Relaxed crystal structures

CaTc2C2 (Fddd), relaxed in r2SCAN:
{"group": "Fddd", "origin": 2, "cell": {"a": 6.687, "b": 8.708, "c": 9.414}, "sites": [["Ca", "8a", 0.125, 0.125, 0.125], ["Tc", "16g", 0.125, 0.125, 0.4864], ["C", "16f", 0.125, 0.4322, 0.125]]}

LiB2C2 (Pnnm), relaxed in r2SCAN:
{"group": "Pnnm", "cell": {"a": 7.238, "b": 4.54, "c": 2.727}, "sites": [["Li", "2a", 0, 0, 0], ["B", "4g", 0.2286, 0.3731, 0], ["C", "4g", 0.2723, 0.7137, 0]]}

Ca2BC2 (I4/mmm), relaxed in r2SCAN:
{"group": "I4/mmm", "cell": {"a": 3.671, "c": 11.451}, "sites": [["B", "2a", 0, 0, 0], ["C", "4e", 0, 0, 0.1263], ["Ca", "4e", 0, 0, 0.351]]}

La2C2Sb (C2/m), relaxed in r2SCAN:
{"group": "C2/m", "cell": {"a": 7.899, "b": 4.255, "c": 8.689, "beta": 123.97}, "sites": [["Sb", "2c", 0, 0, 0.5], ["La", "4i", 0.4987, 0, 0.2229], ["C", "4i", 0.0977, 0, 0.0424]]}

La2C2Te (C2/m), relaxed in r2SCAN:
{"group": "C2/m", "cell": {"a": 7.714, "b": 4.175, "c": 8.702, "beta": 122.06}, "sites": [["Te", "2c", 0, 0, 0.5], ["La", "4i", 0.4864, 0, 0.203], ["C", "4i", 0.1, 0, 0.0407]]}

ScBe2C2 (P63/mmc), relaxed in r2SCAN:
{"group": "P6_3/mmc", "cell": {"a": 3.143, "c": 10.653}, "sites": [["Sc", "2b", 0, 0, 0.25], ["Be", "4f", "1/3", "2/3", 0.9373], ["C", "4f", "1/3", "2/3", 0.1117]]}

Ac2C2Te (C2/m), relaxed in r2SCAN:
{"group": "C2/m", "cell": {"a": 7.969, "b": 4.317, "c": 9.013, "beta": 122.11}, "sites": [["Te", "2c", 0, 0, 0.5], ["Ac", "4i", 0.4874, 0, 0.2051], ["C", "4i", 0.0971, 0, 0.0395]]}

Ba2AuC2 (C2/m), relaxed in PBE:
{"group": "C2/m", "cell": {"a": 8.318, "b": 4.402, "c": 9.321, "beta": 123.16}, "sites": [["Au", "2c", 0, 0, 0.5], ["Ba", "4i", 0.5028, 0, 0.2242], ["C", "4i", 0.0916, 0, 0.0427]]}

Lu2C2Te (C2/m), relaxed in r2SCAN:
{"group": "C2/m", "cell": {"a": 7.179, "b": 3.777, "c": 8.007, "beta": 121.84}, "sites": [["Te", "2c", 0, 0, 0.5], ["Lu", "4i", 0.477, 0, 0.1923], ["C", "4i", 0.1092, 0, 0.0472]]}

ScBe2C2 (P-3m1), relaxed in PBE:
{"group": "P-3m1", "cell": {"a": 3.149, "c": 5.315}, "sites": [["Sc", "1a", 0, 0, 0], ["Be", "2d", "1/3", "2/3", 0.6198], ["C", "2d", "1/3", "2/3", 0.274]]}
